Relaxed surfaces of Pr2Cu4As5 (I4/mmm)

Miller indices refer to the conventional cell with roughly a = 4.0 Å, c = 25.8 Å. A slab's termination, or an adsorbate's site, needn't be the most stable one. Unless it was free, the lattice is the bulk crystal's, which may come from another functional.

A (116) slab with H added as an adsorbate (20 As, 16 Cu, 1 H and 8 Pr atoms), relaxed in RPBE with the first 25 atoms held:
45
Lattice="5.7701 0 0 0 15.6696 0 0 0 24.3596" pbc="T T F"
As 0 13.355 6.348
As 0 9.21 6.966
Cu 1.255 11.381 7.032
Cu 4.515 11.381 7.032
Pr 2.885 14.261 7.042
As 1.285 1.395 7.49
As 4.485 1.395 7.49
Pr 2.885 4.196 7.765
As 0 5.207 7.936
Cu 1.235 7.333 8.06
Cu 4.535 7.333 8.06
As 2.885 11.73 8.819
Cu 1.338 9.722 9.051
Cu 4.432 9.722 9.051
Pr 0 12.786 9.518
As 1.585 15.638 9.548
As 4.185 15.638 9.548
As 2.885 7.779 9.714
Pr 0 2.745 10.034
Cu 1.414 5.703 10.132
Cu 4.356 5.703 10.132
As 2.885 3.681 10.612
As 0 10.129 11.247
Cu 1.471 8.107 11.728
Cu 4.299 8.107 11.728
Pr 2.885 11.069 11.853
As 0 6.072 12.102
Pr 2.885 1.054 12.338
As 1.278 13.863 12.331
As 4.492 13.863 12.331
Cu 1.521 4.202 12.784
Cu 4.249 4.202 12.784
As 0 2.12 13.021
As 2.885 8.555 13.8
Pr 0 9.56 14.135
Cu 1.376 6.591 14.152
Cu 4.394 6.591 14.152
As 1.618 12.445 14.395
As 4.153 12.445 14.395
Cu 1.632 2.532 14.799
Cu 4.138 2.532 14.799
As 2.885 4.712 14.802
Pr 0 15.296 14.825
H 0 7.241 15.002
As 2.885 0.56 15.519

A (116) slab with H added as an adsorbate (20 As, 16 Cu, 1 H and 8 Pr atoms), relaxed in RPBE with the first 25 atoms held:
45
Lattice="5.7701 0 0 0 15.6696 0 0 0 24.3596" pbc="T T F"
As 0 13.355 6.348
As 0 9.21 6.966
Cu 1.255 11.381 7.032
Cu 4.515 11.381 7.032
Pr 2.885 14.261 7.042
As 1.285 1.395 7.49
As 4.485 1.395 7.49
Pr 2.885 4.196 7.765
As 0 5.207 7.936
Cu 1.235 7.333 8.06
Cu 4.535 7.333 8.06
As 2.885 11.73 8.819
Cu 1.338 9.722 9.051
Cu 4.432 9.722 9.051
Pr 0 12.786 9.518
As 1.585 15.638 9.548
As 4.185 15.638 9.548
As 2.885 7.779 9.714
Pr 0 2.745 10.034
Cu 1.414 5.703 10.132
Cu 4.356 5.703 10.132
As 2.885 3.681 10.612
As 0 10.129 11.247
Cu 1.471 8.107 11.728
Cu 4.299 8.107 11.728
Pr 2.885 11.022 11.847
As 0 6.025 12.145
As 1.604 13.821 12.213
As 4.166 13.821 12.214
Pr 2.885 1.056 12.253
Cu 1.54 4.071 12.802
Cu 4.228 4.072 12.8
As 0.001 2.017 13.019
Cu 1.657 6.442 13.801
Cu 4.114 6.442 13.802
As 2.885 8.576 13.908
Pr 0 9.529 14.115
As 1.249 12.366 14.415
As 4.522 12.368 14.416
H 2.857 15.239 14.535
Pr 0.005 15.144 14.72
Cu 1.637 2.405 14.783
Cu 4.131 2.4 14.775
As 2.886 4.574 14.909
As 2.882 0.52 15.813

A (116) slab with H added as an adsorbate (20 As, 16 Cu, 1 H and 8 Pr atoms), relaxed in RPBE with the first 25 atoms held:
45
Lattice="5.7701 0 0 0 15.6696 0 0 0 24.3596" pbc="T T F"
As 0 13.355 6.348
As 0 9.21 6.966
Cu 1.255 11.381 7.032
Cu 4.515 11.381 7.032
Pr 2.885 14.261 7.042
As 1.285 1.395 7.49
As 4.485 1.395 7.49
Pr 2.885 4.196 7.765
As 0 5.207 7.936
Cu 1.235 7.333 8.06
Cu 4.535 7.333 8.06
As 2.885 11.73 8.819
Cu 1.338 9.722 9.051
Cu 4.432 9.722 9.051
Pr 0 12.786 9.518
As 1.585 15.638 9.548
As 4.185 15.638 9.548
As 2.885 7.779 9.714
Pr 0 2.745 10.034
Cu 1.414 5.703 10.132
Cu 4.356 5.703 10.132
As 2.885 3.681 10.612
As 0 10.129 11.247
Cu 1.471 8.107 11.728
Cu 4.299 8.107 11.728
Pr 2.885 11.023 11.851
As 0 6.022 12.144
Pr 2.885 1.069 12.224
As 1.611 13.825 12.246
As 4.16 13.825 12.246
Cu 1.534 4.059 12.805
Cu 4.236 4.059 12.805
As 0 2.005 13.014
Cu 1.659 6.428 13.797
Cu 4.111 6.428 13.797
As 2.885 8.562 13.909
Pr 0 9.511 14.115
As 1.247 12.344 14.43
As 4.523 12.344 14.43
Pr 0 15.115 14.739
Cu 1.642 2.368 14.767
Cu 4.128 2.368 14.767
As 2.885 4.549 14.905
As 2.885 0.422 15.714
H 2.885 0.981 17.144

A (116) slab (20 As, 16 Cu and 8 Pr atoms), relaxed in RPBE with the first 25 atoms held:
44
Lattice="5.7701 0 0 0 15.6696 0 0 0 24.3596" pbc="T T F"
As 0 13.355 6.348
As 0 9.21 6.966
Cu 1.255 11.381 7.032
Cu 4.515 11.381 7.032
Pr 2.885 14.261 7.042
As 1.285 1.395 7.49
As 4.485 1.395 7.49
Pr 2.885 4.196 7.765
As 0 5.207 7.936
Cu 1.235 7.333 8.06
Cu 4.535 7.333 8.06
As 2.885 11.73 8.819
Cu 1.338 9.722 9.051
Cu 4.432 9.722 9.051
Pr 0 12.786 9.518
As 1.585 15.638 9.548
As 4.185 15.638 9.548
As 2.885 7.779 9.714
Pr 0 2.745 10.034
Cu 1.414 5.703 10.132
Cu 4.356 5.703 10.132
As 2.885 3.681 10.612
As 0 10.129 11.247
Cu 1.471 8.107 11.728
Cu 4.299 8.107 11.728
Pr 2.885 11.063 11.826
As 0 6.028 12.145
Pr 2.885 1.021 12.343
As 1.288 13.839 12.314
As 4.482 13.839 12.314
Cu 1.546 4.084 12.808
Cu 4.224 4.084 12.808
As 0 2.073 13.04
Cu 1.649 6.475 13.803
Cu 4.122 6.475 13.803
As 2.885 8.602 13.923
Pr 0 9.611 14.095
As 1.61 12.408 14.374
As 4.161 12.408 14.374
Cu 1.63 2.429 14.828
Cu 4.14 2.429 14.828
Pr 0 15.221 14.822
As 2.885 4.596 14.895
As 2.885 0.453 15.513

A (116) slab (20 As, 16 Cu and 8 Pr atoms), relaxed in RPBE with the first 25 atoms held:
44
Lattice="5.7701 0 0 0 15.6696 0 0 0 24.3596" pbc="T T F"
As 0 13.355 6.348
As 0 9.21 6.966
Cu 1.255 11.381 7.032
Cu 4.515 11.381 7.032
Pr 2.885 14.261 7.042
As 1.285 1.395 7.49
As 4.485 1.395 7.49
Pr 2.885 4.196 7.765
As 0 5.207 7.936
Cu 1.235 7.333 8.06
Cu 4.535 7.333 8.06
As 2.885 11.73 8.819
Cu 1.338 9.722 9.051
Cu 4.432 9.722 9.051
Pr 0 12.786 9.518
As 1.585 15.638 9.548
As 4.185 15.638 9.548
As 2.885 7.779 9.714
Pr 0 2.745 10.034
Cu 1.414 5.703 10.132
Cu 4.356 5.703 10.132
As 2.885 3.681 10.612
As 0 10.129 11.247
Cu 1.471 8.107 11.728
Cu 4.299 8.107 11.728
Pr 2.885 11.014 11.836
As 0 6.025 12.143
As 1.608 13.794 12.229
As 4.162 13.794 12.23
Pr 2.885 1.037 12.306
Cu 1.541 4.08 12.811
Cu 4.229 4.08 12.811
As 0 2.071 13.024
Cu 1.656 6.452 13.795
Cu 4.114 6.452 13.795
As 2.885 8.574 13.921
Pr 0 9.533 14.108
As 1.253 12.383 14.385
As 4.518 12.383 14.385
Cu 1.631 2.405 14.809
Cu 4.14 2.404 14.808
Pr 0 15.192 14.763
As 2.885 4.574 14.899
As 2.885 0.435 15.503
